Relaxed crystal structures

YCo2Pb (Pmma), relaxed in r2SCAN:
{"group": "Pmma", "cell": {"a": 5.025, "b": 4.045, "c": 7.633}, "sites": [["Y", "2f", 0.25, 0.5, 0.7109], ["Co", "2a", 0, 0, 0], ["Co", "2f", 0.25, 0.5, 0.066], ["Pb", "2e", 0.25, 0, 0.3334]]}

LiYCo2 (Pmma), relaxed in r2SCAN:
{"group": "Pmma", "cell": {"a": 4.868, "b": 3.956, "c": 7.354}, "sites": [["Y", "2f", 0.25, 0.5, 0.7108], ["Co", "2a", 0, 0, 0], ["Co", "2f", 0.25, 0.5, 0.0738], ["Li", "2e", 0.25, 0, 0.3311]]}

Y3MgCo4 (Pmm2), relaxed in r2SCAN:
{"group": "Pmm2", "cell": {"a": 5.18, "b": 3.931, "c": 7.733}, "sites": [["Co", "2e", 0.2518, 0, 0], ["Y", "1b", 0, 0.5, 0.7383], ["Co", "1b", 0, 0.5, 0.0712], ["Y", "1a", 0, 0, 0.3497], ["Y", "1d", 0.5, 0.5, 0.2737], ["Co", "1d", 0.5, 0.5, 0.9303], ["Mg", "1c", 0.5, 0, 0.6591]]}

Y3Mg3Co4 (Amm2), relaxed in r2SCAN:
{"group": "Amm2", "cell": {"a": 5.13, "b": 3.919, "c": 20.205}, "sites": [["Co", "4c", 0.2517, 0, 0], ["Y", "2a", 0, 0, 0.601], ["Co", "2a", 0, 0, 0.4709], ["Mg", "2a", 0, 0, 0.8774], ["Y", "2a", 0, 0, 0.2503], ["Y", "2b", 0.5, 0, 0.3925], ["Co", "2b", 0.5, 0, 0.5244], ["Mg", "2b", 0.5, 0, 0.1282], ["Mg", "2b", 0.5, 0, 0.749]]}

YMg2Co2 (Cmcm), relaxed in r2SCAN:
{"group": "Cmcm", "cell": {"a": 3.949, "b": 19.537, "c": 5.011}, "sites": [["Y", "4c", 0, 0.393, 0.25], ["Mg", "4c", 0, 0.1321, 0.25], ["Mg", "4c", 0, 0.7513, 0.25], ["Co", "4a", 0, 0, 0], ["Co", "4c", 0, 0.5292, 0.25]]}
